Relaxed structures from a DFT study of interstitial Cl in amorphous In-Zn oxide (In:Zn = 5:1)

They can include metastable forms and reference structures, such as a clean host or a free molecule. Learned potentials proposed many of the starting structures, and made any amorphous part.

A periodic cell (ClIn60O102Zn12, charge -1), relaxed in r2SCAN:
175
Lattice="13.3101 0 0 0 13.3101 0 0 0 13.3101" pbc="T T T"
O 4.32 7.211 0.044
O 12.492 5.517 0.06
O 11.104 9.181 0.139
O 12.098 12.59 0.106
In 2.566 8.656 0.269
In 12.784 10.457 0.365
O 6.925 0.654 0.474
In 5.653 2.343 0.507
In 9.81 2.465 0.519
O 2.85 12.622 0.509
Cl 5.9 11.356 0.599
In 8.013 5.171 0.733
O 3.538 2.241 0.804
Zn 11.184 6.91 0.768
In 5.774 8.724 0.78
O 8.056 8.811 0.818
O 0.296 1.866 0.924
O 9.662 11.895 0.868
In 13.273 3.906 1.074
In 3.549 5.529 1.164
O 7.744 3.188 1.332
O 1.171 9.939 1.407
In 2.062 0.957 1.475
O 3.953 9.441 1.656
O 9.537 6.125 1.809
In 9.623 10.037 1.765
In 8.026 12.925 1.836
O 11.211 3.436 1.933
O 6.683 6.172 1.978
O 9.872 1 2.111
O 2.512 7.223 2.135
In 3.026 11.263 2.05
In 11.364 12.788 2.055
O 11.849 10.769 2.361
O 5.449 1.914 2.691
O 0.979 4.615 2.749
O 12.041 6.725 2.673
In 8.066 7.612 2.735
O 1.291 12.405 2.737
O 8.019 11.135 2.874
O 4.195 4.85 2.992
O 6.111 8.667 2.95
In 10.721 5.035 3.25
In 0.788 6.696 3.162
In 7.498 2.707 3.339
O 9.762 8.678 3.27
O 2.082 1.83 3.471
In 0.374 10.408 3.452
O 4.49 11.865 3.517
In 3.89 8.402 3.558
O 7.566 0.658 3.71
In 3.917 2.953 3.663
O 12.169 0.413 3.756
In 10.899 2.106 3.754
In 6 5.613 3.859
O 2.42 9.965 3.904
In 6.385 10.537 3.982
In 5.443 0.288 4.075
O 9.288 3.511 4.136
In 11.323 7.96 4.415
O 0.014 8.513 4.356
In 0.848 0.105 4.482
In 0.858 3.435 4.455
O 12.123 3.757 4.548
O 6.274 3.736 4.663
O 7.612 6.798 4.672
O 4.732 6.911 4.915
O 1.768 6.441 4.999
O 10.713 6.017 5.135
O 9.749 11.752 5.051
O 4.798 9.628 5.267
O 13.131 11.535 5.256
O 4.592 1.671 5.426
In 3.357 11.141 5.42
O 6.394 12.277 5.416
O 10.143 1.143 5.5
O 2.735 3.671 5.46
In 8.332 13.263 5.611
O 2.462 12.968 5.691
Zn 6.224 8.01 5.778
O 7.289 9.7 5.842
In 11.415 12.689 5.79
O 0.555 1.802 5.878
In 3.457 5.577 6.054
O 10.101 8.444 6.089
Zn 9.287 2.984 6.151
In 1.446 8.055 6.238
Zn 11.864 4.814 6.292
In 8.968 6.573 6.304
In 2.655 1.633 6.38
In 9.216 10.316 6.421
In 5.927 2.843 6.619
O 7.741 1.775 6.651
O 1.949 10.063 6.713
Zn 13.229 10.416 6.966
O 5.084 4.665 7.147
O 8.314 4.679 7.083
O 10.922 3.326 7.226
O 12.935 8.297 7.215
In 6.239 11.007 7.165
Zn 12.411 1.935 7.386
O 3.004 7.1 7.352
O 7.197 7.312 7.42
O 11.301 10.734 7.509
O 4.337 11.793 7.53
O 8.167 11.994 7.466
O 13.285 5.038 7.583
O 11.958 0.081 7.654
O 10.708 6.477 8.102
In 10.944 8.646 8.079
O 3.174 1.395 8.287
In 6.519 5.546 8.438
O 9.027 9.487 8.475
In 2.549 10.95 8.527
Zn 7.775 1.361 8.605
O 5.832 1.74 8.612
In 9.78 4.584 8.654
In 12.981 6.718 8.759
In 4.613 0.027 9.004
O 0.221 2.151 9.002
O 0.448 10.858 8.973
Zn 13.016 3.919 9.216
O 6.541 10.368 9.221
In 11.973 12.013 9.23
In 3.466 7.503 9.319
In 7.298 8.409 9.271
O 3.724 9.564 9.471
In 8.538 11.356 9.54
O 8.662 2.855 9.583
O 1.356 7.71 9.554
O 5.608 7.156 9.697
O 8.312 5.657 9.787
O 8.543 0.161 9.881
In 1.874 1.369 9.897
O 2.78 12.523 9.925
O 11.138 3.741 10.013
O 12.012 8.418 9.953
O 5.802 4.473 10.121
Zn 4.992 2.739 10.166
O 13.12 5.405 10.52
In 10.23 1.844 10.58
In 0.606 9.278 10.604
O 10.619 10.931 10.569
O 11.565 0.216 10.742
O 5.544 12.552 10.708
O 3.231 2.634 10.815
O 3.205 6.105 10.863
O 8.594 8.599 10.992
In 4.962 10.471 10.953
In 7.599 3.917 11.099
Zn 8.611 6.7 11.426
In 10.632 8.826 11.431
In 7.207 0.211 11.728
O 1.292 0.601 11.724
O 6.363 2.23 11.683
In 5.128 6.009 11.658
O 8.227 11.537 11.703
In 11.32 4.826 11.798
In 1.308 6.092 11.762
O 0.286 10.909 11.808
O 6.025 9.033 11.992
In 2.151 12.009 11.956
O 10.425 6.764 12.127
O 3.165 10.201 12.124
In 10.223 12.339 12.155
O 9.325 0.988 12.342
O 7.135 5.823 12.292
In 12.784 1.025 12.444
O 11.535 2.665 12.437
O 0.966 8.033 12.403
Zn 7.768 9.795 12.397
Zn 3.113 3.312 12.55
O 9.251 4.104 12.514
O 4.819 4.36 13.142
O 1.893 4.718 13.278

A periodic cell (ClIn60O102Zn12, charge -1), relaxed in HSE06:
175
Lattice="13.3101 0 0 0 13.3101 0 0 0 13.3101" pbc="T T T"
O 11.02 9.433 0.031
O 12.488 5.441 0.065
O 4.33 7.229 0.055
O 12.076 12.625 0.11
In 2.554 8.678 0.268
In 12.775 10.518 0.362
O 6.911 0.634 0.468
In 5.66 2.324 0.507
In 9.823 2.454 0.524
O 2.804 12.608 0.507
Cl 5.869 11.367 0.6
In 7.99 5.137 0.748
O 3.568 2.191 0.752
Zn 11.15 6.721 0.812
In 5.75 8.779 0.776
O 8.03 8.814 0.816
O 0.351 1.891 0.864
O 9.642 11.933 0.889
In 13.3 3.896 1.113
In 3.573 5.557 1.168
O 7.738 3.165 1.343
O 1.142 9.944 1.394
In 2.08 0.961 1.47
O 3.924 9.454 1.658
In 9.588 10.052 1.721
O 9.516 6.055 1.842
In 8.01 12.933 1.843
O 11.229 3.413 1.951
O 6.698 6.145 2.004
O 9.867 1.012 2.123
In 3.011 11.273 2.06
In 11.338 12.792 2.058
O 2.509 7.226 2.154
O 11.853 10.794 2.358
O 5.438 1.911 2.704
O 12.038 6.671 2.68
In 8.045 7.614 2.718
O 1.297 12.418 2.739
O 0.96 4.628 2.788
O 6.097 8.672 2.932
O 7.986 11.139 2.863
O 4.206 4.841 2.98
In 0.789 6.709 3.191
O 9.764 8.659 3.19
In 7.5 2.699 3.344
In 10.722 4.991 3.285
O 2.096 1.852 3.447
In 0.358 10.4 3.442
O 4.493 11.875 3.51
In 3.873 8.407 3.552
O 12.168 0.408 3.746
O 7.556 0.66 3.715
In 3.922 2.962 3.671
In 10.899 2.085 3.769
In 5.999 5.612 3.869
O 2.4 9.978 3.894
In 6.366 10.54 3.979
In 5.435 0.29 4.082
O 9.294 3.482 4.144
O 13.276 8.508 4.321
In 11.289 7.949 4.374
In 0.844 0.089 4.48
In 0.863 3.412 4.458
O 12.131 3.731 4.572
O 6.296 3.741 4.66
O 7.61 6.816 4.667
O 4.732 6.904 4.909
O 1.802 6.501 5.01
O 10.703 6.016 5.135
O 9.732 11.742 5.077
O 4.776 9.623 5.221
O 13.133 11.54 5.249
O 4.598 1.687 5.425
In 3.347 11.13 5.407
O 6.392 12.285 5.415
O 10.144 1.116 5.503
O 2.735 3.682 5.462
O 2.49 12.969 5.646
In 8.328 13.262 5.613
Zn 6.226 8.011 5.769
In 11.406 12.661 5.791
O 0.585 1.781 5.863
O 7.257 9.718 5.856
In 3.47 5.579 6.059
O 10.087 8.443 6.063
Zn 9.299 2.97 6.166
Zn 11.861 4.818 6.308
In 8.96 6.574 6.294
In 1.467 8.043 6.304
In 2.669 1.618 6.368
In 9.195 10.305 6.428
In 5.934 2.846 6.614
O 7.738 1.777 6.659
O 1.965 10.057 6.723
Zn 13.236 10.419 6.968
O 5.115 4.668 7.144
O 8.338 4.696 7.096
O 10.93 3.323 7.24
O 12.948 8.301 7.226
In 6.249 11.04 7.176
Zn 12.426 1.912 7.395
O 3.022 7.074 7.38
O 7.205 7.306 7.424
O 11.305 10.723 7.495
O 4.345 11.789 7.538
O 8.169 11.995 7.465
O 11.973 0.057 7.638
O 13.281 5.077 7.596
O 10.72 6.49 8.117
In 10.948 8.645 8.053
O 3.153 1.357 8.272
In 6.533 5.553 8.453
O 9.036 9.485 8.466
In 2.556 10.94 8.537
Zn 7.757 1.376 8.626
O 5.809 1.738 8.609
In 9.792 4.59 8.659
In 12.977 6.735 8.785
In 4.604 0.021 9.007
O 0.243 2.178 8.99
O 0.452 10.866 8.976
Zn 13.023 3.943 9.21
O 6.559 10.37 9.214
In 11.969 12.01 9.22
In 3.482 7.514 9.334
In 7.304 8.42 9.256
O 1.363 7.74 9.538
O 3.741 9.565 9.469
In 8.538 11.363 9.541
O 8.688 2.845 9.604
O 5.63 7.16 9.7
O 8.332 5.631 9.806
O 8.487 0.147 9.894
In 1.879 1.386 9.889
O 2.792 12.508 9.922
O 11.143 3.761 10.02
O 12.002 8.436 9.95
O 5.826 4.48 10.13
Zn 4.999 2.753 10.175
O 13.145 5.42 10.536
O 10.592 10.967 10.524
In 10.239 1.854 10.615
In 0.595 9.275 10.611
O 11.55 0.22 10.731
O 5.537 12.547 10.705
O 3.225 2.647 10.805
O 3.235 6.123 10.866
O 8.596 8.569 10.975
In 4.955 10.482 10.954
In 7.613 3.909 11.104
Zn 8.639 6.68 11.442
In 10.62 8.843 11.411
In 7.204 0.2 11.727
O 1.261 0.574 11.668
O 6.376 2.233 11.692
In 5.148 6.011 11.673
O 8.233 11.526 11.71
In 11.331 4.816 11.795
In 1.349 6.083 11.759
O 0.304 10.9 11.81
In 2.151 12.009 11.942
O 6.008 9.056 11.994
O 3.165 10.208 12.118
O 10.456 6.778 12.173
In 10.214 12.327 12.16
O 9.323 0.978 12.349
O 7.151 5.807 12.305
In 12.786 1.022 12.428
O 11.516 2.637 12.42
O 1 8.012 12.387
Zn 7.763 9.775 12.372
O 9.257 4.097 12.532
Zn 3.129 3.325 12.554
O 4.825 4.372 13.154
O 1.92 4.744 13.295

A periodic cell (In60O102Zn12), relaxed in r2SCAN:
174
Lattice="13.3101 0 0 0 13.3101 0 0 0 13.3101" pbc="T T T"
O 1.906 4.699 0.02
O 12.543 5.524 0.023
O 4.365 7.213 0
O 11.038 9.295 0.092
O 12.081 12.64 0.128
In 2.612 8.716 0.238
In 12.765 10.488 0.383
O 6.664 0.343 0.478
In 5.636 2.244 0.523
In 9.849 2.498 0.529
O 2.901 12.602 0.495
O 3.532 2.22 0.834
In 7.981 5.134 0.751
Zn 11.176 6.891 0.757
O 8.027 8.78 0.828
O 0.307 1.902 0.923
In 5.796 8.557 0.889
O 9.664 11.954 0.918
In 0.004 3.942 1.113
In 3.579 5.55 1.159
O 7.721 3.116 1.308
O 1.175 9.971 1.4
In 2.052 0.937 1.477
O 4.034 9.519 1.631
In 9.565 10.07 1.724
O 9.521 6.105 1.813
O 11.245 3.464 1.934
In 8.045 13.016 1.851
O 6.672 6.205 1.96
O 2.512 7.278 1.998
O 9.865 1.046 2.129
In 2.987 11.271 2.081
In 11.369 12.82 2.079
O 11.85 10.796 2.369
O 12.034 6.782 2.616
O 7.771 11.126 2.647
O 5.453 1.95 2.707
O 1.266 12.482 2.706
O 0.946 4.723 2.815
In 8.105 7.602 2.759
O 4.199 4.918 3.015
O 6.107 8.613 3.023
In 0.803 6.819 3.095
In 10.743 5.054 3.25
O 9.744 8.755 3.252
In 7.499 2.731 3.353
O 2.066 1.893 3.464
In 0.348 10.446 3.459
O 4.515 11.908 3.459
In 3.789 8.359 3.645
O 7.559 0.679 3.723
In 3.906 3.006 3.651
O 12.155 0.443 3.778
In 10.887 2.13 3.786
In 6.038 5.639 3.866
O 2.396 10.05 3.883
In 6.311 10.539 3.981
In 5.425 0.323 4.094
O 9.287 3.536 4.139
O 13.304 8.534 4.339
In 0.83 3.437 4.448
In 11.301 8.007 4.38
In 0.837 0.139 4.49
O 12.106 3.771 4.569
O 6.285 3.766 4.672
O 7.699 6.771 4.675
O 2.186 6.911 4.735
O 4.863 6.925 4.996
O 9.705 11.759 5.016
O 10.743 6.058 5.102
O 4.734 9.653 5.252
O 13.128 11.576 5.257
O 4.582 1.746 5.423
O 2.698 3.778 5.443
In 3.355 11.198 5.423
O 6.369 12.291 5.423
O 10.12 1.149 5.517
O 2.504 13.041 5.631
In 8.307 13.274 5.632
Zn 6.317 8.005 5.772
In 11.381 12.688 5.793
O 0.557 1.828 5.892
O 7.257 9.724 5.852
In 3.52 5.634 6.04
O 10.102 8.483 6.059
Zn 9.275 2.987 6.17
In 1.484 8.137 6.232
Zn 11.832 4.869 6.313
In 9.014 6.556 6.339
In 2.655 1.7 6.375
In 9.204 10.328 6.426
In 5.944 2.883 6.634
O 7.728 1.775 6.672
O 1.938 10.133 6.712
Zn 13.226 10.465 6.984
O 8.274 4.648 7.104
O 10.921 3.35 7.228
O 5.081 4.681 7.187
O 12.957 8.302 7.191
In 6.222 11.028 7.19
Zn 12.398 1.95 7.398
O 2.866 7.006 7.41
O 7.218 7.3 7.437
O 11.297 10.748 7.491
O 4.326 11.826 7.531
O 8.165 11.992 7.474
O 13.27 5.12 7.577
O 11.941 0.097 7.653
O 10.575 6.478 7.991
In 10.964 8.624 8.042
O 3.155 1.433 8.282
In 6.534 5.545 8.462
O 9.058 9.483 8.489
Zn 7.77 1.363 8.626
O 5.831 1.756 8.634
In 2.543 10.941 8.555
In 9.759 4.583 8.664
In 13.144 6.801 8.771
In 4.587 0.06 8.994
O 0.204 2.199 9.01
O 0.437 10.894 8.986
Zn 13.008 3.978 9.195
In 7.333 8.41 9.243
In 11.959 12.035 9.234
In 3.485 7.514 9.337
O 3.859 9.567 9.331
O 6.577 10.375 9.252
O 1.422 7.912 9.519
O 8.664 2.851 9.617
In 8.549 11.36 9.559
O 8.313 5.653 9.825
O 5.626 7.179 9.764
O 8.529 0.156 9.902
In 1.86 1.408 9.894
O 12.016 8.418 9.934
O 2.768 12.542 9.921
O 11.142 3.78 10.012
O 5.805 4.458 10.137
Zn 4.998 2.725 10.189
O 13.153 5.47 10.498
In 10.23 1.866 10.618
O 10.591 10.955 10.562
In 0.606 9.341 10.678
O 5.523 12.579 10.701
O 11.546 0.231 10.762
O 3.242 2.627 10.839
O 3.151 6.131 10.889
In 4.929 10.514 10.883
O 8.528 8.598 11.032
In 7.604 3.917 11.13
In 10.606 8.851 11.392
Zn 8.602 6.696 11.47
In 5.091 5.929 11.646
In 7.197 0.202 11.724
O 1.296 0.642 11.732
O 6.383 2.224 11.745
In 11.328 4.856 11.784
O 0.229 10.987 11.827
O 8.234 11.556 11.762
In 1.268 6.092 11.866
O 3.038 10.167 11.943
In 2.128 12.045 11.953
O 10.434 6.797 12.144
In 10.223 12.361 12.181
O 7.113 5.823 12.316
O 5.93 9.511 12.347
O 9.274 1.004 12.391
O 11.512 2.67 12.409
O 0.954 8.059 12.435
Zn 7.795 9.817 12.44
In 12.787 1.05 12.453
O 9.262 4.136 12.538
Zn 3.108 3.286 12.58
O 4.806 4.338 13.157
